Relaxed point defects in ErPdGa2 (Cmcm)

Each is one defect in a periodic cell, named by the atoms that it adds and removes. Nearby atoms may have rearranged, and its site needn't be the most stable one. Unless it was free, the lattice is the bulk crystal's, which may come from another functional.

One interstitial H atom (Er4Ga8HPd4), relaxed in r2SCAN with the lattice free:
17
Lattice="2.1994 5.0111 0.0019 0.0157 -0.0018 13.1313 4.3726 0.0038 -19.6917" pbc="T T T"
Pd 4.304 2.026 -14.7
Er 4.316 0.861 -11.447
Ga 4.287 3.727 -10.158
H 3.869 0.791 -9.328
Pd 4.333 2.014 -8.151
Ga 2.102 1.282 -6.866
Ga 4.306 3.72 -6.173
Er 4.313 0.838 -4.933
Ga 4.317 3.72 -3.588
Ga 2.205 1.254 -2.906
Er 2.136 4.055 -1.574
Ga 2.137 1.226 -0.307
Ga 4.335 3.722 0.408
Pd 2.122 2.959 1.67
Ga 2.008 1.29 3.635
Er 2.13 4.138 4.963
Pd 2.127 2.973 8.263
